Relaxed structures from a DFT study of a Ge dangling bond (backed by three Si) near the interface of SiO2 on relaxed Si0.75Ge0.25(001)

They can include metastable forms and reference structures, such as a clean host or a free molecule. Learned potentials proposed many of the starting structures, and made any amorphous part.

A periodic cell (Ge24H3O72Si112, charge -1), relaxed in r2SCAN:
211
Lattice="10.9898 0 0 0 10.9898 0 0.0872 0.6446 30.3031" pbc="T T T"
H 2.739 8.363 0.068
Ge 6.769 1.367 0.236
O 10.67 5.248 0.16
O 10.91 0.361 0.314
O 5.294 9.136 0.425
O 3.522 10.964 0.381
Ge 1.737 7.332 0.573
Si 4.712 4.67 0.734
Si 6.56 6.27 0.729
Si 0.948 1.528 0.835
Si 9.824 10.216 0.813
Si 9.513 4.369 0.893
Si 5.776 8.253 1.718
Si 2.753 0.415 1.787
Si 5.647 2.824 1.88
Si 2.886 5.692 1.895
Si 0.095 8.51 1.935
Si 8.116 0.277 1.976
Si 10.813 2.957 2.198
Si 8.2 5.655 2.261
Si 4.163 1.632 3.249
Si 4.215 7.11 3.232
Si 1.539 9.838 3.231
Si 1.44 4.331 3.267
Si 9.679 7.146 3.324
Si 6.956 9.7 3.252
Si 6.901 4.132 3.439
Si 9.489 1.526 3.456
Ge 5.498 0.12 4.585
Si 2.856 8.462 4.634
Ge 0.052 0.146 4.653
Si 2.797 2.961 4.653
Ge 5.505 5.643 4.668
Ge 0.047 5.694 4.668
Si 8.322 8.459 4.712
Si 8.266 2.907 4.865
Ge 6.863 1.488 6.123
Ge 1.426 1.583 6.063
Si 4.124 4.297 6.089
Si 9.671 4.312 6.115
Ge 6.941 7.043 6.07
Ge 1.457 7.098 6.058
Si 4.161 9.793 6.067
Si 9.675 9.787 6.104
Si 2.805 0.172 7.44
Si 5.534 8.438 7.431
Si 0.043 2.944 7.463
Si 5.495 2.925 7.46
Si 2.79 5.678 7.454
Si 8.303 5.665 7.475
Si 0.046 8.434 7.47
Si 8.307 11.142 7.474
Si 4.136 1.563 8.817
Si 9.656 1.567 8.809
Si 1.429 4.293 8.806
Si 6.925 4.268 8.801
Si 4.157 7.07 8.788
Si 9.647 7.062 8.818
Si 1.444 9.788 8.814
Si 6.923 9.775 8.802
Si 2.801 2.949 10.176
Si 8.309 2.93 10.179
Ge 11.004 5.64 10.183
Ge 5.517 5.658 10.161
Si 2.816 8.428 10.184
Si 8.278 8.435 10.17
Ge 0.046 11.164 10.195
Ge 5.537 11.163 10.184
Ge 1.451 1.599 11.613
Ge 6.947 1.583 11.611
Si 4.145 4.291 11.572
Si 9.639 4.265 11.598
Ge 1.435 7.025 11.578
Ge 6.909 7.061 11.58
Si 4.17 9.78 11.577
Si 9.626 9.777 11.55
Si 8.277 5.649 12.936
Si 10.97 8.392 12.886
Si 2.856 11.173 12.946
Si 0.042 2.963 13.005
Si 5.545 3.002 12.954
Si 2.783 5.605 12.98
Si 5.502 8.417 12.975
Si 8.328 11.148 12.967
Si 1.375 9.777 14.138
Si 4.252 1.591 14.296
Si 9.657 1.587 14.328
Si 4.079 7.041 14.307
Si 9.652 6.979 14.281
Si 6.968 9.736 14.288
Si 1.439 4.266 14.429
Si 6.873 4.399 14.355
Si 8.282 3.01 15.627
Si 2.641 8.412 15.563
Si 8.337 8.37 15.649
Ge 0.076 11.135 15.635
Si 2.822 2.82 15.745
Ge 5.677 11.167 15.661
Ge 0.059 5.72 15.808
Ge 5.465 5.807 15.79
Ge 3.746 10.138 16.705
Si 2.009 0.814 16.846
Si 10.116 9.337 16.852
Si 7.11 1.576 17.009
Si 0.876 7.694 16.97
Si 4.198 4.23 17.076
Si 6.886 7.247 17.142
Ge 9.739 4.135 17.174
H 10.744 3.072 17.636
O 8.351 0.963 17.929
O 7.519 6.118 18.126
O 3.268 5.064 18.192
O 6.313 8.395 18.186
H 3.934 9.735 18.157
Si 5.462 2.621 18.27
O 9.728 9.763 18.407
O 1.84 0.668 18.514
O 1.104 7.587 18.624
O 4.34 1.491 18.686
Si 8.723 5.408 18.932
Si 8.835 10.932 19.082
O 0.857 5.098 19.314
Si 2.899 1.498 19.422
O 2.233 2.95 19.395
Si 2.353 4.526 19.419
O 9.746 6.573 19.445
O 6.069 3.14 19.682
Si 0.358 6.598 19.666
Si 6.455 9.055 19.66
O 7.477 10.3 19.697
O 9.714 0.706 20.224
O 5.003 9.585 20.183
O 8.064 4.725 20.255
Si 6.609 4.207 20.748
O 5.526 5.404 20.843
O 6.982 7.977 20.765
O 3.147 1.059 20.945
O 2.958 4.915 20.857
O 3.781 7.379 20.874
O 0.749 6.908 21.196
Si 4.1 5.889 21.412
Si 4.186 8.856 21.389
Si 10.267 11.309 21.705
O 2.865 9.651 21.845
O 9.954 9.736 21.874
O 0.865 0.491 21.956
Si 2.447 11.2 22.123
O 6.757 3.447 22.154
Si 6.731 8.019 22.373
O 5.257 8.672 22.614
O 9.469 1.157 22.826
Si 0.423 6.633 22.753
O 6.859 6.526 22.949
O 4.035 5.853 23.018
O 10.91 5.14 23.132
O 10.103 7.486 23.117
O 7.824 8.921 23.13
Si 9.433 8.929 23.163
O 2.998 0.594 23.587
O 1.739 6.979 23.638
Si 6.35 3.089 23.673
O 5.005 2.218 23.752
Si 9.076 1.839 24.242
O 7.511 2.17 24.283
Si 3.094 6.323 24.255
O 9.931 3.175 24.418
Si 7.034 5.868 24.422
O 6.192 4.484 24.486
Si 10.039 4.768 24.457
O 9.888 9.553 24.542
Si 3.944 1.383 24.645
O 8.59 5.479 24.558
O 2.783 5.028 25.146
O 3.884 7.41 25.149
O 3.022 2.445 25.429
O 9.362 0.896 25.509
O 6.479 6.947 25.502
O 4.665 11.425 25.745
O 10.843 5.214 25.777
Si 10.063 10.477 25.819
O 0.664 10.657 26.018
Si 3.157 3.859 26.188
Si 5.113 7.523 26.213
O 5.215 9.06 26.697
O 4.607 4.049 26.866
O 9.408 9.789 27.127
Si 4.5 10.476 27.077
O 2.907 10.269 27.294
O 2.153 3.885 27.423
Si 10.577 5.155 27.367
Si 1.429 10.86 27.431
O 4.837 6.588 27.499
O 9.082 5.69 27.692
O 1.333 1.431 27.778
O 10.704 3.626 27.936
Si 5.144 5.07 28.003
O 0.679 6.154 28.042
O 6.721 4.744 28.082
Si 1.159 2.948 28.261
O 0.623 10.005 28.54
O 5.069 11.092 28.461
Si 10.055 9.519 28.588
Si 7.955 5.458 28.83
O 10.098 7.972 29.002
Si 0.336 6.974 29.408
O 4.452 4.912 29.453
O 7.367 6.827 29.511
O 9.233 10.319 29.712
O 1.525 3.022 29.822
O 8.599 4.513 29.988
Si 5.137 11.289 30.124

A periodic cell (Ge24H3O72Si112, charge +1), relaxed in r2SCAN:
211
Lattice="10.9898 0 0 0 10.9898 0 0.0872 0.6446 30.3031" pbc="T T T"
O 10.527 5.243 0.107
O 10.913 0.385 0.306
O 5.334 9.149 0.407
O 3.51 10.951 0.359
Ge 1.672 7.304 0.508
Si 4.636 4.751 0.678
Si 6.56 6.245 0.71
Ge 6.49 1.204 0.81
Si 0.962 1.545 0.83
Si 9.869 10.193 0.751
Si 9.461 4.319 0.906
Si 5.779 8.229 1.704
Si 2.735 0.387 1.787
Si 2.842 5.727 1.881
Si 0.1 8.503 1.913
Si 5.569 3.029 1.993
Si 8.247 0.229 2.08
Si 10.839 2.976 2.197
Si 8.191 5.661 2.266
Si 4.212 7.11 3.221
Si 1.543 9.817 3.228
Si 4.163 1.565 3.259
Si 1.456 4.344 3.269
Si 9.694 7.144 3.31
Si 6.93 9.66 3.271
Si 9.562 1.569 3.513
Si 6.941 4.191 3.528
Ge 5.523 0.108 4.625
Si 2.87 8.46 4.639
Ge 0.092 0.137 4.676
Si 2.823 2.98 4.652
Ge 0.063 5.702 4.673
Ge 5.497 5.68 4.709
Si 8.357 8.458 4.717
Si 8.289 2.908 4.91
Ge 1.464 1.584 6.07
Si 4.136 4.301 6.109
Si 9.696 4.331 6.135
Ge 1.47 7.103 6.066
Ge 6.953 7.07 6.088
Si 4.164 9.786 6.088
Si 9.695 9.792 6.118
Ge 6.881 1.493 6.155
Si 2.827 0.179 7.46
Si 5.508 2.932 7.48
Si 0.073 2.954 7.469
Si 2.797 5.684 7.468
Si 8.321 5.683 7.486
Si 0.065 8.44 7.481
Si 5.547 8.45 7.456
Si 8.327 11.139 7.493
Si 4.154 1.569 8.837
Si 9.681 1.571 8.812
Si 1.446 4.3 8.823
Si 6.941 4.283 8.81
Si 4.172 7.071 8.8
Si 9.666 7.074 8.832
Si 1.459 9.796 8.825
Si 6.939 9.783 8.823
Si 8.334 2.94 10.178
Si 2.818 2.956 10.191
Ge 0.03 5.647 10.196
Ge 5.533 5.665 10.175
Si 2.832 8.434 10.191
Si 8.295 8.442 10.185
Ge 0.064 11.171 10.207
Ge 5.556 11.172 10.202
Ge 1.466 1.608 11.624
Ge 6.967 1.596 11.617
Si 4.161 4.298 11.584
Si 9.655 4.272 11.606
Ge 1.453 7.034 11.587
Ge 6.926 7.069 11.591
Si 4.185 9.786 11.586
Si 9.642 9.786 11.561
Si 8.293 5.655 12.942
Si 10.985 8.398 12.893
Si 0.058 2.972 13.014
Si 5.566 3.013 12.962
Si 2.8 5.614 12.989
Si 5.517 8.425 12.982
Si 2.872 11.181 12.951
Si 8.346 11.161 12.974
Si 1.391 9.785 14.141
Si 4.267 1.6 14.298
Si 9.671 1.599 14.336
Si 4.097 7.049 14.316
Si 9.668 6.983 14.286
Si 6.982 9.746 14.289
Si 1.455 4.276 14.436
Si 6.89 4.411 14.364
Si 8.301 3.027 15.635
Si 2.659 8.422 15.565
Si 8.349 8.375 15.646
Ge 0.089 11.141 15.634
Si 2.841 2.831 15.747
Ge 5.689 11.176 15.657
Ge 0.074 5.726 15.815
Ge 5.481 5.814 15.799
Ge 3.762 10.149 16.707
Si 2.022 0.824 16.84
Si 10.128 9.339 16.844
Si 7.12 1.585 17.001
Si 0.892 7.704 16.968
Si 4.215 4.238 17.088
Si 6.903 7.253 17.15
Ge 9.761 4.141 17.188
H 10.771 3.075 17.63
O 8.37 0.957 17.891
O 7.544 6.121 18.121
O 3.283 5.077 18.194
O 6.327 8.397 18.189
H 3.955 9.746 18.157
Si 5.478 2.622 18.279
O 9.728 9.754 18.395
O 1.847 0.679 18.502
O 1.121 7.603 18.617
O 4.348 1.499 18.689
Si 8.745 5.421 18.942
Si 8.841 10.935 19.058
O 0.874 5.119 19.32
Si 2.902 1.511 19.416
O 2.24 2.964 19.381
Si 2.367 4.539 19.423
O 9.765 6.59 19.45
O 6.105 3.132 19.684
Si 0.377 6.62 19.669
Si 6.465 9.07 19.66
O 7.477 10.323 19.676
O 9.729 0.713 20.188
O 5.01 9.589 20.181
O 8.087 4.734 20.262
Si 6.633 4.208 20.748
O 5.546 5.401 20.836
O 7.006 8.006 20.773
O 3.132 1.065 20.938
O 2.975 4.917 20.862
O 3.805 7.38 20.891
O 0.775 6.944 21.194
Si 4.124 5.886 21.413
Si 4.199 8.862 21.392
Si 10.258 11.29 21.666
O 2.872 9.651 21.842
O 9.936 9.714 21.814
O 0.849 0.471 21.957
Si 2.434 11.194 22.106
O 6.774 3.455 22.161
Si 6.746 8.039 22.378
O 5.273 8.695 22.622
O 9.426 1.108 22.788
Si 0.467 6.67 22.752
O 6.853 6.537 22.944
O 4.067 5.841 23.026
O 10.973 5.173 23.141
O 10.148 7.51 23.142
Si 9.456 8.942 23.14
O 7.847 8.912 23.163
O 2.984 0.6 23.572
O 1.785 7.019 23.634
Si 6.356 3.09 23.672
O 4.981 2.263 23.76
Si 9.054 1.832 24.18
Si 3.119 6.327 24.246
O 7.481 2.119 24.278
O 9.877 3.192 24.269
Si 10.049 4.768 24.411
Si 7.068 5.877 24.405
O 6.248 4.482 24.505
O 8.632 5.533 24.542
O 9.952 9.627 24.483
Si 3.923 1.397 24.615
O 2.762 5.033 25.133
O 3.919 7.381 25.178
O 2.995 2.432 25.435
O 9.419 0.96 25.485
O 6.526 6.943 25.513
O 4.644 11.421 25.718
O 10.825 5.09 25.789
Si 10.106 10.533 25.769
O 0.705 10.695 26.024
Si 3.131 3.86 26.159
Si 5.162 7.508 26.212
O 5.254 9.053 26.703
O 4.584 4.053 26.844
Si 4.507 10.457 27.019
O 9.424 9.838 27.071
O 2.937 10.218 27.33
O 2.147 3.887 27.418
Si 10.556 5.044 27.367
Si 1.464 10.84 27.438
O 4.919 6.586 27.526
O 9.052 5.531 27.738
O 1.442 1.396 27.854
O 10.717 3.533 27.981
Si 5.122 5.046 27.992
O 0.624 6.093 28.032
O 6.666 4.6 28.177
Si 1.206 2.921 28.275
O 5.097 11.122 28.415
Si 10.05 9.525 28.521
O 0.625 9.987 28.532
Si 7.926 5.318 28.867
O 10.049 7.974 28.925
O 4.388 4.906 29.439
Si 0.245 6.942 29.357
O 7.391 6.724 29.524
O 9.239 10.331 29.67
O 1.575 3.038 29.841
Si 5.049 11.213 30.036
O 8.505 4.355 30.071
H 2.773 8.958 30.284

A periodic cell (Ge24H3O72Si112, net moment 1 μB), relaxed in r2SCAN:
211
Lattice="10.9898 0 0 0 10.9898 0 0.0872 0.6446 30.3031" pbc="T T T"
H 2.707 8.325 0.02
O 10.581 5.237 0.123
O 10.923 0.371 0.299
O 5.323 9.141 0.403
O 3.522 10.96 0.376
Ge 1.699 7.306 0.54
Ge 6.601 1.251 0.585
Si 4.67 4.71 0.709
Si 6.559 6.254 0.721
Si 0.96 1.535 0.834
Si 9.864 10.198 0.776
Si 9.478 4.334 0.9
Si 5.777 8.241 1.706
Si 2.743 0.4 1.794
Si 2.86 5.704 1.892
Si 0.098 8.499 1.923
Si 8.21 0.228 2.044
Si 5.575 2.928 1.964
Si 10.825 2.963 2.196
Si 8.192 5.653 2.263
Si 4.207 7.112 3.225
Si 1.536 9.825 3.231
Si 4.139 1.605 3.274
Si 1.439 4.337 3.274
Si 9.677 7.145 3.318
Si 6.938 9.678 3.261
Si 9.528 1.552 3.493
Si 6.916 4.164 3.488
Ge 5.502 0.117 4.605
Si 2.856 8.46 4.638
Ge 0.066 0.137 4.67
Si 2.789 2.966 4.667
Ge 0.045 5.699 4.672
Ge 5.491 5.659 4.689
Si 8.328 8.454 4.717
Si 8.269 2.907 4.892
Ge 6.864 1.487 6.14
Ge 1.43 1.581 6.078
Si 4.12 4.298 6.102
Si 9.676 4.32 6.129
Ge 1.456 7.098 6.064
Ge 6.938 7.051 6.082
Si 4.156 9.789 6.077
Si 9.675 9.785 6.113
Si 5.532 8.441 7.444
Si 2.808 0.172 7.453
Si 0.044 2.946 7.473
Si 5.493 2.926 7.471
Si 2.786 5.679 7.464
Si 8.302 5.671 7.483
Si 0.047 8.433 7.477
Si 8.309 11.138 7.486
Si 4.137 1.564 8.829
Si 9.657 1.567 8.816
Si 1.428 4.295 8.817
Si 6.924 4.272 8.809
Si 4.155 7.07 8.797
Si 9.647 7.065 8.827
Si 1.443 9.79 8.822
Si 6.922 9.777 8.813
Si 8.31 2.932 10.183
Si 2.801 2.951 10.185
Ge 11.003 5.641 10.192
Ge 5.516 5.659 10.169
Si 2.815 8.428 10.19
Si 8.278 8.437 10.179
Ge 0.046 11.165 10.203
Ge 5.538 11.165 10.195
Ge 1.45 1.602 11.62
Ge 6.947 1.587 11.617
Si 4.144 4.293 11.58
Si 9.638 4.267 11.604
Ge 1.434 7.028 11.585
Ge 6.909 7.063 11.587
Si 4.168 9.781 11.584
Si 9.626 9.779 11.558
Si 8.276 5.651 12.94
Si 10.969 8.394 12.892
Si 0.041 2.966 13.011
Si 5.546 3.006 12.961
Si 2.783 5.608 12.986
Si 5.501 8.419 12.98
Si 2.856 11.176 12.95
Si 8.328 11.153 12.973
Si 1.375 9.78 14.14
Si 4.25 1.596 14.299
Si 9.655 1.592 14.334
Si 4.08 7.044 14.314
Si 9.651 6.98 14.286
Si 6.965 9.74 14.29
Si 1.438 4.27 14.434
Si 6.873 4.405 14.361
Si 8.284 3.019 15.633
Si 2.642 8.418 15.566
Si 8.335 8.373 15.649
Ge 0.075 11.138 15.636
Si 2.823 2.827 15.749
Ge 5.674 11.171 15.66
Ge 0.059 5.723 15.813
Ge 5.465 5.81 15.796
Ge 3.744 10.145 16.708
Si 2.006 0.821 16.844
Si 10.114 9.338 16.848
Si 7.106 1.58 17.006
Si 0.876 7.7 16.97
Si 4.197 4.235 17.084
Si 6.887 7.251 17.148
Ge 9.742 4.139 17.182
H 10.749 3.075 17.637
O 8.353 0.961 17.91
O 7.524 6.121 18.125
O 3.267 5.072 18.197
O 6.313 8.397 18.191
H 3.933 9.75 18.161
Si 5.463 2.623 18.276
O 9.72 9.759 18.401
O 1.834 0.677 18.509
O 1.106 7.598 18.621
O 4.335 1.499 18.692
Si 8.728 5.417 18.938
Si 8.832 10.935 19.069
O 0.859 5.113 19.324
Si 2.89 1.507 19.42
O 2.227 2.96 19.393
Si 2.353 4.535 19.425
O 9.749 6.586 19.449
O 6.085 3.135 19.684
Si 0.361 6.614 19.67
Si 6.454 9.065 19.662
O 7.47 10.314 19.688
O 9.716 0.71 20.206
O 5.001 9.588 20.186
O 8.071 4.732 20.261
Si 6.617 4.208 20.749
O 5.531 5.401 20.842
O 6.99 7.995 20.773
O 3.126 1.062 20.943
O 2.96 4.918 20.864
O 3.79 7.38 20.888
O 0.754 6.935 21.198
Si 4.108 5.888 21.416
Si 4.188 8.861 21.395
Si 10.253 11.294 21.684
O 2.863 9.651 21.848
O 9.936 9.718 21.835
O 0.846 0.476 21.964
Si 2.431 11.196 22.117
O 6.765 3.451 22.158
Si 6.735 8.031 22.379
O 5.261 8.686 22.622
O 9.43 1.117 22.808
Si 0.445 6.658 22.756
O 6.851 6.533 22.948
O 4.05 5.846 23.026
O 10.945 5.162 23.138
O 10.126 7.502 23.143
O 7.832 8.915 23.153
Si 9.441 8.938 23.151
O 2.983 0.6 23.581
O 1.764 7.006 23.636
Si 6.349 3.09 23.672
O 4.987 2.243 23.752
Si 9.057 1.833 24.207
O 7.488 2.143 24.284
O 9.9 3.181 24.319
Si 3.105 6.328 24.252
Si 10.042 4.766 24.43
Si 7.049 5.872 24.412
O 6.217 4.483 24.496
O 8.609 5.504 24.547
O 9.923 9.609 24.503
Si 3.928 1.394 24.627
O 2.764 5.035 25.142
O 3.903 7.395 25.167
O 3.006 2.443 25.431
O 9.389 0.938 25.502
O 6.504 6.943 25.51
O 4.65 11.425 25.728
O 10.828 5.135 25.786
Si 10.085 10.514 25.792
O 0.685 10.686 26.019
Si 3.139 3.863 26.173
Si 5.14 7.515 26.214
O 5.24 9.059 26.698
O 4.591 4.057 26.853
Si 4.502 10.466 27.041
O 9.417 9.815 27.093
O 2.922 10.233 27.306
O 2.147 3.887 27.422
Si 10.564 5.086 27.371
Si 1.449 10.848 27.433
O 4.883 6.591 27.518
O 9.064 5.594 27.723
O 1.402 1.409 27.823
O 10.712 3.568 27.966
Si 5.129 5.058 28
O 0.647 6.118 28.034
O 6.688 4.658 28.135
Si 1.188 2.931 28.274
O 5.077 11.113 28.431
Si 10.053 9.52 28.549
O 0.625 9.99 28.531
Si 7.936 5.374 28.854
O 10.069 7.971 28.956
O 4.416 4.906 29.448
Si 0.282 6.952 29.379
O 7.379 6.766 29.518
O 9.241 10.327 29.686
O 1.559 3.032 29.836
O 8.536 4.413 30.036
Si 5.085 11.244 30.069

A periodic cell (Ge24H3O72Si112, charge +1), relaxed in HSE06:
211
Lattice="10.9898 0 0 0 10.9898 0 0.0872 0.6446 30.3031" pbc="T T T"
O 10.488 5.26 0.123
O 10.906 0.374 0.326
O 5.335 9.142 0.413
O 3.515 10.939 0.382
Ge 1.654 7.296 0.521
Si 4.626 4.76 0.7
Si 6.556 6.241 0.743
Si 0.958 1.537 0.824
Si 9.87 10.182 0.768
Ge 6.471 1.182 0.861
Si 9.444 4.32 0.924
Si 5.77 8.228 1.716
Si 2.725 0.386 1.796
Si 2.83 5.728 1.899
Si 0.093 8.497 1.931
Si 5.554 3.033 2.013
Si 8.261 0.218 2.103
Si 10.841 2.975 2.19
Si 8.184 5.655 2.29
Si 4.198 7.117 3.229
Si 1.534 9.819 3.237
Si 4.145 1.567 3.271
Si 1.446 4.342 3.279
Si 9.681 7.147 3.325
Si 6.921 9.66 3.28
Si 9.561 1.58 3.521
Si 6.929 4.191 3.545
Ge 5.51 0.108 4.63
Si 2.859 8.465 4.647
Ge 0.084 0.139 4.682
Si 2.812 2.982 4.661
Ge 0.051 5.701 4.679
Ge 5.483 5.684 4.712
Si 8.347 8.461 4.728
Si 8.281 2.91 4.918
Ge 1.454 1.586 6.077
Si 4.126 4.305 6.114
Si 9.686 4.332 6.141
Ge 1.46 7.103 6.07
Ge 6.942 7.071 6.093
Si 4.153 9.787 6.093
Si 9.686 9.796 6.123
Ge 6.872 1.49 6.157
Si 2.818 0.179 7.463
Si 5.498 2.934 7.478
Si 0.062 2.955 7.472
Si 2.788 5.684 7.47
Si 8.311 5.684 7.487
Si 0.054 8.441 7.482
Si 5.537 8.452 7.457
Si 8.318 11.14 7.496
Si 4.144 1.572 8.834
Si 9.671 1.574 8.811
Si 1.437 4.301 8.822
Si 6.933 4.282 8.807
Si 4.161 7.075 8.798
Si 9.654 7.076 8.83
Si 1.45 9.796 8.823
Si 6.93 9.783 8.82
Si 8.324 2.942 10.173
Si 2.809 2.958 10.186
Ge 11.01 5.649 10.19
Ge 5.523 5.667 10.167
Si 2.823 8.436 10.186
Si 8.285 8.443 10.18
Ge 0.056 11.174 10.202
Ge 5.547 11.175 10.196
Ge 1.459 1.608 11.62
Ge 6.959 1.598 11.61
Si 4.153 4.3 11.576
Si 9.645 4.274 11.598
Ge 1.444 7.036 11.581
Ge 6.915 7.07 11.586
Si 4.175 9.787 11.578
Si 9.634 9.786 11.552
Si 8.285 5.655 12.932
Si 10.976 8.402 12.883
Si 2.866 11.18 12.945
Si 0.047 2.977 13.002
Si 5.557 3.016 12.951
Si 2.793 5.615 12.978
Si 5.505 8.428 12.974
Si 8.339 11.16 12.96
Si 1.383 9.785 14.129
Si 4.26 1.603 14.284
Si 9.661 1.601 14.318
Si 9.658 6.987 14.271
Si 4.085 7.053 14.306
Si 6.976 9.748 14.272
Si 1.446 4.281 14.42
Si 6.882 4.41 14.351
Si 8.294 3.024 15.618
Si 2.644 8.424 15.554
Si 8.342 8.38 15.627
Ge 0.085 11.148 15.611
Ge 5.685 11.181 15.638
Si 2.833 2.836 15.724
Ge 0.062 5.731 15.796
Ge 5.475 5.815 15.781
Ge 3.754 10.156 16.684
Si 2.019 0.833 16.815
Si 10.121 9.349 16.821
Si 7.112 1.589 16.991
Si 0.874 7.707 16.956
Si 4.203 4.239 17.066
Si 6.903 7.25 17.13
Ge 9.763 4.134 17.165
H 10.774 3.066 17.604
O 8.347 0.969 17.9
O 7.559 6.118 18.084
H 3.95 9.754 18.136
O 3.28 5.072 18.178
O 6.327 8.384 18.176
Si 5.462 2.626 18.253
O 9.722 9.773 18.366
O 1.839 0.698 18.474
O 4.335 1.5 18.648
O 1.091 7.597 18.603
Si 8.739 5.405 18.92
Si 8.833 10.937 19.049
O 0.877 5.116 19.305
Si 2.899 1.514 19.39
O 2.247 2.968 19.38
Si 2.37 4.542 19.41
O 9.755 6.563 19.451
Si 6.463 9.058 19.643
O 6.063 3.138 19.666
Si 0.365 6.607 19.659
O 7.479 10.304 19.662
O 9.719 0.703 20.187
O 8.063 4.712 20.225
O 5.008 9.579 20.157
Si 6.617 4.194 20.731
O 2.975 4.929 20.845
O 6.994 7.998 20.76
O 3.142 1.061 20.907
O 5.541 5.39 20.857
O 3.813 7.382 20.894
O 0.758 6.928 21.187
Si 4.119 5.888 21.415
Si 4.205 8.869 21.378
Si 10.272 11.306 21.662
O 2.883 9.662 21.83
O 9.959 9.736 21.842
O 0.865 0.488 21.927
O 6.778 3.428 22.134
Si 2.446 11.205 22.084
Si 6.741 8.047 22.363
O 5.277 8.715 22.606
Si 0.455 6.673 22.747
O 9.465 1.14 22.785
O 6.841 6.554 22.946
O 4.042 5.843 23.025
O 10.145 7.522 23.135
O 7.844 8.924 23.13
Si 9.449 8.95 23.143
O 10.957 5.185 23.151
O 2.989 0.617 23.551
Si 6.371 3.077 23.649
O 1.771 7.022 23.631
O 5.011 2.232 23.748
Si 9.078 1.845 24.18
Si 3.101 6.33 24.245
O 7.505 2.125 24.263
O 9.889 3.207 24.296
Si 10.036 4.785 24.422
Si 7.051 5.876 24.394
O 6.247 4.472 24.47
O 8.614 5.537 24.536
O 9.897 9.605 24.515
Si 3.933 1.396 24.601
O 2.749 5.041 25.137
O 3.901 7.38 25.181
O 3.026 2.45 25.414
O 9.435 0.965 25.48
O 6.5 6.927 25.509
O 4.628 11.416 25.717
O 10.792 5.122 25.805
Si 10.086 10.527 25.779
O 0.69 10.65 26.019
Si 3.127 3.867 26.157
Si 5.146 7.507 26.209
O 5.239 9.053 26.695
O 4.565 4.079 26.864
Si 4.494 10.455 27.017
O 9.401 9.868 27.094
O 2.926 10.22 27.332
O 2.125 3.866 27.399
Si 10.534 5.044 27.381
Si 1.447 10.825 27.428
O 4.913 6.601 27.535
O 1.403 1.385 27.816
O 9.033 5.523 27.769
O 10.699 3.527 27.97
Si 5.107 5.066 28.011
O 0.606 6.079 28.056
O 6.645 4.606 28.206
Si 1.182 2.905 28.254
O 5.083 11.112 28.419
Si 10.04 9.531 28.531
O 0.615 9.985 28.535
Si 7.908 5.316 28.896
O 10.041 7.978 28.914
Si 0.22 6.942 29.367
O 4.376 4.938 29.458
O 7.379 6.718 29.557
O 9.237 10.323 29.692
O 1.558 3.006 29.819
Si 5.037 11.195 30.039
O 8.483 4.348 30.096
H 2.757 8.947 30.291
